Relaxed structures from a DFT study of B on S's site in Ge4Se3S (P-1)

They can include metastable forms and reference structures, such as a clean host or a free molecule. Learned potentials proposed many of the starting structures, and made any amorphous part.

A periodic cell (BGe32S7Se24, charge -3), relaxed in r2SCAN+rVV10:
64
Lattice="-11.7588 0.0165 -0.0215 3.5389 -2.9523 -10.8487 -3.7098 -11.5476 0.0072" pbc="T T T"
Ge -6.991 -7.519 -9.745
Ge -4.608 -4.801 -9.554
Ge -11.7 -13.474 -9.494
Ge -5.866 -13.466 -9.526
Ge -9.318 -10.497 -9.474
Ge -1.042 -7.731 -9.494
Ge -3.399 -10.613 -9.404
Se -1.136 -5.201 -9.268
Se -7.074 -5.082 -9.278
Ge 1.43 -4.867 -9.308
Se -2.433 -13.862 -9.188
Se -8.359 -13.797 -9.217
Se -5.917 -10.941 -9.226
Se -0.06 -10.926 -9.248
Se -3.558 -8.087 -9.247
Se -9.485 -7.973 -9.245
S -8.824 -10.856 -7.096
Se -6.545 -7.929 -7.139
S -4.078 -5.176 -7.149
S -2.944 -10.999 -7.035
Se -0.665 -8.072 -6.996
S -10.12 -5.141 -6.971
Se -1.704 -2.277 -7.04
Se -7.588 -2.076 -6.998
Ge -4.05 -7.544 -6.769
Ge -1.659 -4.837 -6.757
Ge -8.815 -13.27 -6.702
Ge -12.309 -10.669 -6.686
Ge -6.45 -10.424 -6.747
Ge -9.929 -7.504 -6.703
Ge 0.795 -1.86 -6.684
Ge -8.018 -4.354 -5.524
Ge -9.048 -1.383 -4.252
Ge -10.23 -9.778 -4.161
Ge -4.323 -9.817 -4.157
Ge -2.006 -6.958 -4.172
Ge -11.133 -3.875 -4.235
Ge -7.933 -6.891 -4.123
Ge -5.522 -3.911 -4.056
Ge -3.075 -1.12 -4.133
B -9.068 -3.474 -3.955
Se -10.148 -12.283 -3.873
Se -11.285 -6.531 -3.881
Se -4.274 -12.303 -3.752
S -7.843 -9.361 -3.849
S -1.955 -9.363 -3.796
Se -5.435 -6.461 -3.834
S -3.094 -3.528 -3.826
Ge -8.651 -3.815 -1.929
Se -10.739 -9.396 -1.664
Se -4.873 -9.353 -1.672
Se -8.364 -6.408 -1.68
Se -2.49 -6.432 -1.669
Se -11.865 -3.626 -1.686
Se -9.369 -0.692 -1.701
Se -6.049 -3.571 -1.632
Se -3.523 -0.664 -1.629
Ge -13.26 -9.739 -1.455
Ge -7.393 -9.684 -1.481
Ge -2.624 -3.887 -1.472
Ge -10.833 -6.846 -1.406
Ge -6.058 -1.05 -1.383
Ge -4.967 -6.837 -1.342
Ge -0.02 -1.184 -1.079

A periodic cell (BGe32S7Se24, charge -1), relaxed in r2SCAN+rVV10:
64
Lattice="-11.7588 0.0165 -0.0215 3.5389 -2.9523 -10.8487 -3.7098 -11.5476 0.0072" pbc="T T T"
Ge -6.963 -7.581 -9.68
Ge -11.761 -13.479 -9.479
Ge -5.873 -13.448 -9.522
Ge -1.04 -7.705 -9.504
Ge -4.557 -4.8 -9.544
Ge -3.396 -10.602 -9.401
Ge -9.311 -10.537 -9.449
Se -3.551 -8.063 -9.25
Se -7.04 -5.11 -9.302
Ge 1.434 -4.808 -9.315
Se -8.378 -13.797 -9.228
Se -2.489 -13.828 -9.176
Se -5.92 -10.921 -9.23
Se -0.054 -10.949 -9.178
Se -9.465 -7.991 -9.244
Se -1.095 -5.175 -9.237
S -8.851 -10.893 -7.082
Se -6.526 -7.94 -7.118
S -4.093 -5.151 -7.133
S -2.985 -10.923 -7.021
Se -0.635 -8.012 -7.001
Se -7.642 -2.151 -6.965
Se -1.749 -2.248 -7.024
S -10.062 -5.098 -6.933
Ge -4.022 -7.542 -6.775
Ge -8.824 -13.32 -6.722
Ge -12.348 -10.554 -6.673
Ge -6.464 -10.459 -6.739
Ge -9.879 -7.511 -6.727
Ge -1.706 -4.801 -6.735
Ge -2.955 -13.347 -6.64
Ge -8.072 -4.332 -5.652
Ge -7.867 -6.946 -4.292
Ge -4.311 -9.862 -4.194
Ge -10.258 -9.731 -4.187
Ge -2.053 -6.965 -4.156
Ge -5.413 -3.974 -4.196
Ge -2.969 -1.19 -4.197
Ge -11.122 -3.978 -4.132
Ge -8.912 -1.377 -4.089
B -9.068 -3.488 -3.983
Se -10.204 -12.274 -3.883
S -7.863 -9.401 -3.899
Se -11.301 -6.484 -3.877
Se -5.386 -6.506 -3.884
S -1.941 -9.387 -3.802
S -2.999 -3.613 -3.844
Se -4.215 -12.336 -3.727
Ge -8.645 -3.801 -1.85
Se -8.368 -6.355 -1.821
Se -6.052 -3.581 -1.758
Se -10.738 -9.355 -1.682
Se -4.896 -9.391 -1.701
Se -11.824 -3.687 -1.658
Se -3.521 -0.685 -1.7
Se -2.508 -6.479 -1.644
Se -9.31 -0.715 -1.647
Ge -13.246 -9.705 -1.453
Ge -7.407 -9.706 -1.529
Ge -2.616 -3.931 -1.471
Ge -5.01 -6.877 -1.368
Ge -10.806 -6.804 -1.374
Ge -6.015 -1.084 -1.369
Ge -11.704 -1.246 -0.956

A periodic cell (BGe32S7Se24, charge -1, atomic moments summing to 1.2 μB), relaxed in r2SCAN+rVV10:
64
Lattice="-11.7588 0.0165 -0.0215 3.5389 -2.9523 -10.8487 -3.7098 -11.5476 0.0072" pbc="T T T"
Ge -6.951 -7.597 -9.641
Ge -11.768 -13.471 -9.497
Ge -5.881 -13.452 -9.522
Ge -9.308 -10.541 -9.457
Ge -1.036 -7.709 -9.501
Ge -4.557 -4.802 -9.525
Ge -3.397 -10.607 -9.401
Se -7.047 -5.115 -9.321
Ge 1.424 -4.804 -9.326
Se -8.383 -13.804 -9.23
Se -2.493 -13.826 -9.164
Se -5.92 -10.924 -9.224
Se -0.058 -10.943 -9.205
Se -3.545 -8.07 -9.246
Se -9.453 -7.996 -9.249
Se -1.109 -5.178 -9.243
S -8.846 -10.889 -7.084
Se -6.525 -7.925 -7.102
S -4.104 -5.156 -7.129
S -2.984 -10.925 -7.02
Se -0.627 -8.023 -6.999
S -10.063 -5.115 -6.952
Se -1.762 -2.252 -7.024
Se -7.622 -2.147 -6.984
Ge -4.014 -7.546 -6.773
Ge -8.808 -13.31 -6.709
Ge -12.344 -10.577 -6.684
Ge -6.465 -10.456 -6.743
Ge -9.878 -7.528 -6.716
Ge -1.703 -4.802 -6.742
Ge -2.983 -13.332 -6.618
Ge -8.063 -4.343 -5.695
Ge -4.309 -9.857 -4.182
Ge -10.243 -9.737 -4.167
Ge -2.003 -6.991 -4.17
Ge -7.884 -6.916 -4.168
Ge -11.16 -3.955 -4.243
Ge -8.969 -1.342 -4.245
Ge -3.032 -1.145 -4.157
Ge -5.454 -3.954 -4.108
B -9.089 -3.468 -4.021
Se -10.172 -12.274 -3.895
Se -11.259 -6.529 -3.894
S -1.93 -9.405 -3.799
S -7.845 -9.333 -3.849
Se -5.389 -6.492 -3.845
S -3.074 -3.576 -3.812
Se -4.267 -12.335 -3.737
Ge -8.559 -3.873 -2.05
Se -10.734 -9.367 -1.669
Se -4.867 -9.391 -1.686
Se -2.469 -6.475 -1.662
Se -8.375 -6.376 -1.698
Se -11.791 -3.686 -1.721
Se -6.056 -3.554 -1.662
Se -9.319 -0.756 -1.723
Se -3.541 -0.665 -1.663
Ge -13.244 -9.761 -1.451
Ge -7.381 -9.689 -1.472
Ge -2.572 -3.933 -1.453
Ge -10.859 -6.817 -1.391
Ge -6.062 -1.019 -1.385
Ge -4.954 -6.881 -1.334
Ge -11.684 -1.268 -0.965

A periodic cell (BGe32S7Se24, charge +1), relaxed in r2SCAN+rVV10:
64
Lattice="-11.7588 0.0165 -0.0215 3.5389 -2.9523 -10.8487 -3.7098 -11.5476 0.0072" pbc="T T T"
Ge -5.94 -13.429 -9.571
Ge -3.559 -10.562 -9.598
Ge -1.095 -7.725 -9.562
Ge -11.726 -13.466 -9.491
Ge -6.952 -7.723 -9.54
Ge -9.363 -10.601 -9.449
Ge 1.353 -4.916 -9.423
Ge -4.495 -4.836 -9.401
Se -9.471 -8.059 -9.277
Se -2.487 -13.893 -9.247
Se -0.127 -10.971 -9.246
Se -6.065 -10.91 -9.235
Se -3.601 -8.059 -9.231
Se -7.029 -5.184 -9.215
Se -1.16 -5.191 -9.235
Se -8.397 -13.838 -9.121
S -3.095 -10.91 -7.221
S -8.947 -10.927 -7.055
S -9.983 -5.184 -7.089
Ge -3.103 -13.252 -6.959
Se -6.554 -7.998 -7.025
Se -0.681 -8.039 -7.049
S -4.053 -5.209 -7.029
Se -1.769 -2.284 -7.019
Se -7.696 -2.245 -6.98
Ge -0.674 -10.596 -6.754
Ge -9.914 -7.597 -6.777
Ge -8.901 -13.311 -6.652
Ge -6.552 -10.53 -6.725
Ge -4.03 -7.62 -6.7
Ge -1.659 -4.896 -6.717
Ge -7.615 -4.801 -6.724
Ge -13.732 -12.64 -4.803
Ge -3.046 -1.291 -4.356
Ge -1.935 -7.044 -4.188
Ge -4.417 -9.758 -4.101
Ge -10.516 -9.361 -4.069
Ge -7.966 -6.795 -4.105
Ge -5.462 -3.988 -4.106
S -8.061 -9.203 -3.861
Se -11.199 -6.725 -3.896
Se -5.411 -6.53 -3.869
S -3.022 -3.663 -3.926
S -2.036 -9.438 -3.755
Se -10.641 -12.484 -3.665
Se -4.238 -12.296 -3.653
Ge -9.532 -3.524 -3.708
B -8.697 -1.644 -3.04
Se -11.483 -3.657 -1.954
Se -3.59 -0.662 -1.863
Se -4.99 -9.386 -1.655
Se -2.445 -6.474 -1.698
Ge -7.531 -9.687 -1.553
Se -8.367 -6.435 -1.601
Ge -2.359 -3.954 -1.638
Se -5.803 -3.661 -1.594
Se -10.836 -9.377 -1.536
Ge -13.347 -9.623 -1.412
Ge -10.904 -6.785 -1.364
Ge -4.988 -6.837 -1.388
Se -9.436 -0.666 -1.44
Ge -5.989 -1.119 -1.301
Ge -8.326 -3.907 -1.227
Ge -0.063 -1.366 -1.042

A periodic cell (BGe32S7Se24, charge -2, atomic moments summing to 0.6 μB), relaxed in r2SCAN+rVV10:
64
Lattice="-11.7588 0.0165 -0.0215 3.5389 -2.9523 -10.8487 -3.7098 -11.5476 0.0072" pbc="T T T"
Ge -6.973 -7.58 -9.706
Ge -4.554 -4.802 -9.558
Ge -11.749 -13.467 -9.478
Ge -5.866 -13.455 -9.528
Ge -9.313 -10.527 -9.459
Ge -1.042 -7.711 -9.513
Ge -3.393 -10.611 -9.409
Se -3.553 -8.077 -9.25
Se -1.102 -5.18 -9.251
Se -7.041 -5.109 -9.311
Ge 1.435 -4.818 -9.31
Se -8.366 -13.802 -9.225
Se -2.471 -13.836 -9.152
Se -5.915 -10.928 -9.233
Se -0.059 -10.935 -9.201
Se -9.469 -7.992 -9.239
S -8.843 -10.885 -7.088
Se -6.527 -7.937 -7.135
S -4.089 -5.157 -7.145
S -2.979 -10.929 -7.023
Se -0.645 -8.028 -7.008
Se -1.74 -2.259 -7.028
Se -7.615 -2.128 -6.981
S -10.085 -5.112 -6.949
Ge -4.025 -7.54 -6.773
Ge -8.816 -13.308 -6.71
Ge -12.342 -10.582 -6.677
Ge -6.463 -10.451 -6.746
Ge -9.897 -7.506 -6.71
Ge -1.689 -4.811 -6.743
Ge -2.958 -13.341 -6.604
Ge -8.052 -4.343 -5.614
Ge -4.306 -9.854 -4.193
Ge -10.239 -9.77 -4.182
Ge -2.028 -6.97 -4.16
Ge -7.895 -6.931 -4.209
Ge -11.122 -3.939 -4.175
Ge -8.979 -1.373 -4.169
Ge -2.991 -1.17 -4.182
Ge -5.45 -3.95 -4.136
B -9.063 -3.485 -3.958
Se -10.181 -12.294 -3.888
S -7.847 -9.397 -3.889
Se -11.287 -6.515 -3.889
Se -5.403 -6.489 -3.875
S -1.936 -9.387 -3.805
S -3.026 -3.592 -3.847
Se -4.229 -12.326 -3.745
Ge -8.652 -3.805 -1.889
Se -8.369 -6.377 -1.761
Se -10.735 -9.369 -1.685
Se -4.882 -9.392 -1.697
Se -2.497 -6.458 -1.659
Se -11.831 -3.673 -1.665
Se -6.05 -3.581 -1.709
Se -9.32 -0.706 -1.665
Se -3.517 -0.681 -1.685
Ge -13.248 -9.726 -1.455
Ge -7.397 -9.704 -1.517
Ge -2.612 -3.908 -1.48
Ge -4.989 -6.875 -1.369
Ge -10.824 -6.821 -1.397
Ge -6.031 -1.07 -1.388
Ge -11.686 -1.249 -0.927

A periodic cell (BGe32S7Se24, atomic moments summing to 0.6 μB), relaxed in r2SCAN+rVV10:
64
Lattice="-11.7588 0.0165 -0.0215 3.5389 -2.9523 -10.8487 -3.7098 -11.5476 0.0072" pbc="T T T"
Ge 1.097 -4.569 -10.231
Ge -11.717 -13.324 -9.569
Ge -5.843 -13.427 -9.515
Ge -7.053 -7.606 -9.502
Ge -4.549 -4.79 -9.464
Ge -3.41 -10.544 -9.441
Ge -9.354 -10.295 -9.409
Ge -1.008 -7.657 -9.408
Se -8.332 -13.787 -9.251
Se -5.937 -10.891 -9.259
Se -1.208 -5.107 -9.309
Se -2.443 -13.755 -9.228
Se -3.547 -8.024 -9.226
Se -7.113 -5.075 -9.172
Se -0.086 -10.819 -9.132
Se -9.475 -7.836 -8.975
S -3.97 -5.145 -7.08
S -3.019 -10.892 -7.048
S -8.815 -10.827 -7.047
Se -6.504 -7.954 -7.006
Se -1.736 -2.184 -7.012
Se -7.455 -2.14 -7.047
Se -0.709 -7.881 -6.877
Ge -8.69 -13.207 -6.754
Ge -6.436 -10.479 -6.76
Ge -1.581 -4.735 -6.765
Ge -2.943 -13.28 -6.725
Ge -3.96 -7.57 -6.742
Ge -0.654 -10.455 -6.606
Ge -7.087 -4.631 -6.64
S -9.421 -4.669 -6.023
Ge -10.009 -7.229 -5.892
Ge -8.975 -1.548 -4.628
B -9.384 -3.708 -4.375
Ge -10.134 -9.831 -4.177
Ge -2.117 -7.022 -4.166
Ge -3.118 -1.25 -4.156
Ge -4.381 -9.792 -4.122
Ge -5.501 -3.965 -4.075
Ge 0.232 -3.91 -4.11
Ge -7.876 -7.106 -4.019
Se -10.15 -12.351 -3.89
Se -4.324 -12.345 -3.831
S -1.99 -9.427 -3.835
Se -11.395 -6.49 -3.774
Se -5.424 -6.53 -3.775
S -7.754 -9.487 -3.712
S -3.121 -3.623 -3.718
Ge -8.722 -3.945 -2.351
Se -9.387 -0.934 -1.942
Se -10.744 -9.463 -1.712
Se -6.206 -3.616 -1.664
Se -4.845 -9.388 -1.597
Se -2.479 -6.51 -1.605
Se -8.416 -6.447 -1.637
Se -11.861 -3.644 -1.617
Se -3.624 -0.691 -1.581
Ge -13.242 -9.924 -1.526
Ge -2.624 -3.997 -1.356
Ge -0.073 -1.151 -1.355
Ge -6.239 -1.11 -1.363
Ge -7.362 -9.684 -1.322
Ge -10.849 -6.953 -1.239
Ge -4.961 -6.868 -1.247

A periodic cell (BGe32S7Se24, charge +1), relaxed in r2SCAN+rVV10:
64
Lattice="-11.7588 0.0165 -0.0215 3.5389 -2.9523 -10.8487 -3.7098 -11.5476 0.0072" pbc="T T T"
Ge -11.825 -13.372 -9.575
Ge -5.876 -13.434 -9.5
Ge -6.968 -7.71 -9.5
Ge -9.326 -10.599 -9.416
Ge -3.434 -10.548 -9.379
Ge -1.096 -7.638 -9.441
Ge -4.481 -4.848 -9.383
Ge 1.333 -4.801 -9.387
Se -8.383 -13.846 -9.224
Se -2.524 -13.793 -9.184
Se -5.953 -10.9 -9.221
Se -9.47 -8.066 -9.178
Se -3.601 -8.013 -9.184
Se -7.019 -5.175 -9.193
Se -0.094 -10.916 -9.125
Se -1.183 -5.112 -9.146
S -8.848 -10.959 -7.05
S -3.031 -10.908 -6.996
Se -6.537 -8.013 -6.977
S -9.939 -5.127 -7.048
S -4.087 -5.131 -6.992
Se -7.558 -2.32 -6.98
Se -1.76 -2.191 -6.988
Se -0.686 -7.944 -6.933
Ge -2.967 -13.319 -6.698
Ge -6.464 -10.565 -6.711
Ge -4.007 -7.565 -6.687
Ge -9.933 -7.536 -6.682
Ge -7.553 -4.862 -6.737
Ge -5.004 -1.822 -6.736
Ge -0.664 -10.519 -6.597
Ge -1.68 -4.734 -6.628
Ge -8.636 -1.335 -4.811
Ge -7.803 -6.993 -4.326
Ge -10.185 -9.687 -4.189
Ge -1.942 -6.876 -4.183
Ge -5.384 -4.014 -4.201
Ge -4.325 -9.761 -4.132
Ge -3.121 -1.168 -4.089
Ge 0.414 -3.479 -3.981
Se -10.073 -12.222 -3.9
S -1.927 -9.394 -3.896
Se -11.246 -6.305 -3.897
S -7.806 -9.362 -3.808
Se -5.339 -6.533 -3.801
S -3.069 -3.605 -3.754
Se -4.312 -12.32 -3.732
B -9.438 -2.622 -3.317
Ge -8.319 -3.958 -2.274
Se -8.408 -6.281 -1.753
Se -9.454 -1.14 -1.812
Ge -13.234 -9.93 -1.659
Se -10.774 -9.34 -1.711
Se -4.843 -9.398 -1.607
Se -2.445 -6.539 -1.621
Se -6.061 -3.545 -1.622
Se -3.591 -0.653 -1.585
Ge -10.951 -6.744 -1.467
Se -12.017 -3.579 -1.535
Ge -7.384 -9.669 -1.421
Ge -2.725 -4.013 -1.365
Ge -6.14 -0.983 -1.38
Ge -4.93 -6.893 -1.274
Ge -0.2 -1.113 -1.194

A periodic cell (BGe32S7Se24, charge +1), relaxed in r2SCAN+rVV10:
64
Lattice="-11.7588 0.0165 -0.0215 3.5389 -2.9523 -10.8487 -3.7098 -11.5476 0.0072" pbc="T T T"
Ge -6.958 -7.605 -9.555
Ge -1.064 -7.619 -9.566
Ge -11.758 -13.444 -9.48
Ge -5.872 -13.402 -9.509
Ge -9.299 -10.578 -9.426
Ge -3.408 -10.558 -9.382
Ge 1.325 -4.751 -9.403
Ge -4.517 -4.738 -9.369
Se -9.434 -8.007 -9.279
Se -8.374 -13.756 -9.175
Se -2.503 -13.783 -9.175
Se -5.941 -10.863 -9.237
Se -0.059 -10.937 -9.167
Se -3.558 -8.013 -9.207
Se -7.052 -5.11 -9.179
Se -1.171 -5.112 -9.165
Se -0.607 -8.009 -7.06
S -8.857 -10.91 -7.048
S -2.981 -10.89 -7.021
Se -6.464 -8.021 -7.011
S -9.94 -5.158 -7.017
S -4.104 -5.121 -7.005
Se -7.635 -2.221 -6.959
Se -1.739 -2.189 -6.993
Ge -9.88 -7.596 -6.791
Ge -8.808 -13.32 -6.67
Ge -6.46 -10.59 -6.726
Ge -12.345 -10.525 -6.698
Ge -3.946 -7.516 -6.69
Ge -7.549 -4.74 -6.721
Ge -1.697 -4.712 -6.655
Ge -2.941 -13.324 -6.648
Ge -7.704 -7.125 -4.762
Ge -11.099 -4.171 -4.565
Ge -10.294 -9.819 -4.15
Ge -2.172 -6.967 -4.179
Ge -4.384 -9.77 -4.113
Ge -5.458 -3.972 -4.072
Ge -3.117 -1.115 -4.127
Se -11.433 -6.627 -3.998
S -7.87 -9.386 -3.87
Se -10.263 -12.373 -3.766
Se -4.294 -12.293 -3.816
S -2.006 -9.359 -3.812
Se -5.361 -6.524 -3.833
S -3.063 -3.551 -3.808
Ge -9.053 -1.757 -3.759
B -9.588 -3.951 -3.028
Se -8.685 -5.71 -2.299
Se -11.49 -3.591 -1.856
Se -10.734 -9.274 -1.676
Se -4.861 -9.378 -1.614
Se -2.5 -6.435 -1.62
Se -5.868 -3.514 -1.56
Se -3.532 -0.599 -1.618
Ge -13.272 -9.584 -1.468
Ge -7.396 -9.61 -1.483
Ge -10.973 -6.709 -1.519
Ge -2.456 -3.939 -1.513
Se -9.468 -0.577 -1.521
Ge -5.021 -6.862 -1.312
Ge -0.138 -1.104 -1.323
Ge -5.995 -0.982 -1.307
Ge -8.351 -3.553 -1.044

A periodic cell (BGe32S7Se24, charge +1, atomic moments summing to 1.2 μB), relaxed in r2SCAN+rVV10:
64
Lattice="-11.7588 0.0165 -0.0215 3.5389 -2.9523 -10.8487 -3.7098 -11.5476 0.0072" pbc="T T T"
Ge -6.958 -7.713 -9.561
Ge -5.864 -13.457 -9.522
Ge -11.805 -13.375 -9.529
Ge -1.079 -7.665 -9.48
Ge -4.495 -4.86 -9.471
Ge -9.322 -10.614 -9.42
Ge -3.427 -10.577 -9.413
Ge 1.359 -4.803 -9.389
Se -8.372 -13.853 -9.258
Se -2.508 -13.8 -9.176
Se -5.946 -10.927 -9.239
Se -9.468 -8.092 -9.189
Se -3.582 -8.044 -9.209
Se -7.018 -5.174 -9.238
Se -1.161 -5.131 -9.189
Se -0.078 -10.927 -9.058
S -8.831 -10.984 -7.062
S -4.088 -5.16 -7.065
S -9.923 -5.14 -7.053
S -3.051 -10.906 -7.001
Se -6.528 -8.023 -7.036
Se -0.67 -7.952 -6.959
Se -7.53 -2.362 -6.981
Se -1.753 -2.214 -7.004
Ge -7.516 -4.924 -6.761
Ge -4.975 -1.852 -6.762
Ge -2.956 -13.305 -6.703
Ge -6.452 -10.566 -6.741
Ge -4.02 -7.579 -6.725
Ge -9.911 -7.55 -6.7
Ge -1.708 -4.784 -6.702
Ge -0.696 -10.511 -6.557
Ge -8.603 -1.384 -4.811
Ge -10.166 -9.706 -4.254
Ge -4.367 -9.761 -4.159
Ge -7.878 -6.932 -4.205
Ge -2 -6.82 -4.18
Ge -5.455 -3.998 -4.158
Ge -3.131 -1.191 -4.129
Se -10.065 -12.224 -3.916
S -1.968 -9.336 -3.921
Se -11.265 -6.197 -3.896
S -7.809 -9.344 -3.838
Se -5.37 -6.531 -3.831
S -3.08 -3.624 -3.79
Ge -11.173 -3.517 -3.785
Se -4.341 -12.34 -3.742
B -9.259 -2.612 -3.186
Se -9.481 -1 -1.852
Se -10.795 -9.299 -1.791
Se -8.388 -6.364 -1.75
Ge -13.265 -9.809 -1.671
Se -6.013 -3.561 -1.669
Se -4.875 -9.389 -1.64
Se -2.472 -6.519 -1.631
Ge -8.49 -3.849 -1.561
Se -3.596 -0.677 -1.627
Se -12.036 -3.531 -1.457
Ge -7.41 -9.686 -1.447
Ge -10.882 -6.746 -1.44
Ge -2.777 -3.991 -1.401
Ge -6.114 -1.039 -1.382
Ge -4.973 -6.876 -1.325
Ge -0.221 -1.041 -1.195

A periodic cell (BGe32S7Se24, atomic moments summing to 0.7 μB), relaxed in r2SCAN+rVV10:
64
Lattice="-11.7588 0.0165 -0.0215 3.5389 -2.9523 -10.8487 -3.7098 -11.5476 0.0072" pbc="T T T"
Ge -6.947 -7.59 -9.635
Ge -11.774 -13.475 -9.493
Ge -5.883 -13.449 -9.516
Ge -1.039 -7.705 -9.494
Ge -4.559 -4.804 -9.516
Ge -3.404 -10.604 -9.4
Ge -9.306 -10.549 -9.443
Se -3.552 -8.059 -9.264
Se -9.456 -7.994 -9.259
Se -7.048 -5.11 -9.316
Ge 1.427 -4.798 -9.318
Se -8.392 -13.802 -9.237
Se -2.503 -13.819 -9.184
Se -0.055 -10.951 -9.186
Se -5.926 -10.922 -9.227
Se -1.105 -5.171 -9.243
S -8.856 -10.898 -7.073
Se -6.528 -7.93 -7.094
S -4.102 -5.153 -7.118
S -2.994 -10.918 -7.021
Se -0.626 -8.017 -6.986
Se -7.641 -2.174 -6.972
Se -1.767 -2.247 -7.019
S -10.037 -5.105 -6.932
Ge -4.011 -7.554 -6.788
Ge -8.814 -13.324 -6.724
Ge -12.355 -10.563 -6.684
Ge -6.466 -10.466 -6.736
Ge -9.87 -7.532 -6.738
Ge -1.707 -4.801 -6.743
Ge -2.973 -13.338 -6.645
Ge -8.095 -4.313 -5.671
Ge -7.855 -6.934 -4.265
Ge -4.306 -9.856 -4.185
Ge -10.253 -9.723 -4.179
Ge -2.039 -6.969 -4.154
Ge -11.139 -3.975 -4.156
Ge -5.422 -3.983 -4.181
Ge -2.987 -1.175 -4.186
Ge -8.912 -1.352 -4.12
B -9.085 -3.467 -3.99
Se -10.196 -12.273 -3.887
S -7.853 -9.362 -3.885
Se -11.281 -6.488 -3.89
Se -5.372 -6.516 -3.871
S -1.928 -9.39 -3.805
S -3.032 -3.61 -3.842
Se -4.235 -12.333 -3.724
Ge -8.609 -3.83 -1.91
Se -8.365 -6.364 -1.782
Se -4.887 -9.395 -1.693
Se -10.736 -9.349 -1.678
Se -11.804 -3.68 -1.694
Se -6.045 -3.579 -1.733
Se -9.315 -0.737 -1.677
Se -3.526 -0.683 -1.69
Se -2.488 -6.481 -1.642
Ge -13.247 -9.713 -1.458
Ge -7.4 -9.701 -1.505
Ge -2.602 -3.934 -1.473
Ge -4.987 -6.883 -1.353
Ge -10.821 -6.799 -1.384
Ge -6.025 -1.07 -1.37
Ge -11.704 -1.246 -0.969

A periodic cell (BGe32S7Se24, atomic moments summing to 0.6 μB), relaxed in r2SCAN+rVV10:
64
Lattice="-11.7588 0.0165 -0.0215 3.5389 -2.9523 -10.8487 -3.7098 -11.5476 0.0072" pbc="T T T"
Ge -6.956 -7.708 -9.579
Ge -11.804 -13.388 -9.54
Ge -5.86 -13.448 -9.528
Ge -1.081 -7.643 -9.473
Ge -4.486 -4.858 -9.456
Ge -9.327 -10.604 -9.432
Ge -3.418 -10.567 -9.394
Ge 1.353 -4.805 -9.388
Se -8.366 -13.85 -9.265
Se -7.016 -5.172 -9.26
Se -5.943 -10.915 -9.237
Se -9.462 -8.08 -9.197
Se -3.582 -8.033 -9.197
Se -1.163 -5.116 -9.157
Se -2.501 -13.807 -9.146
Se -0.086 -10.93 -9.102
S -8.83 -10.973 -7.069
S -9.906 -5.151 -7.055
S -3.028 -10.906 -6.997
Se -6.532 -8.009 -7.047
Se -0.672 -7.947 -6.961
S -4.089 -5.139 -7.049
Se -7.528 -2.348 -6.987
Se -1.762 -2.197 -7.007
Ge -7.501 -4.911 -6.778
Ge -4.981 -1.844 -6.766
Ge -6.453 -10.549 -6.741
Ge -9.915 -7.557 -6.688
Ge -4.019 -7.557 -6.706
Ge -2.965 -13.319 -6.646
Ge -12.418 -10.508 -6.592
Ge -1.698 -4.744 -6.646
Ge -8.613 -1.415 -4.749
Ge -10.18 -9.707 -4.203
Ge -7.891 -6.921 -4.18
Ge -1.954 -6.851 -4.167
Ge -4.353 -9.739 -4.147
Ge -5.484 -3.968 -4.112
Ge -3.135 -1.171 -4.127
Ge -11.243 -3.494 -3.976
Se -10.062 -12.231 -3.887
S -1.947 -9.358 -3.901
Se -11.245 -6.289 -3.877
Se -4.331 -12.292 -3.774
S -7.813 -9.335 -3.824
Se -5.384 -6.51 -3.823
S -3.11 -3.601 -3.786
B -9.335 -2.711 -3.264
Se -9.493 -1.043 -1.878
Ge -13.255 -9.886 -1.657
Se -10.784 -9.347 -1.734
Se -8.391 -6.377 -1.727
Ge -8.504 -3.853 -1.669
Se -4.865 -9.373 -1.628
Se -2.471 -6.507 -1.634
Se -6.019 -3.561 -1.625
Se -12.041 -3.533 -1.565
Se -3.571 -0.666 -1.616
Ge -7.397 -9.682 -1.439
Ge -10.895 -6.775 -1.441
Ge -2.752 -3.969 -1.403
Ge -6.102 -1.036 -1.356
Ge -4.962 -6.862 -1.319
Ge -0.225 -1.062 -1.238
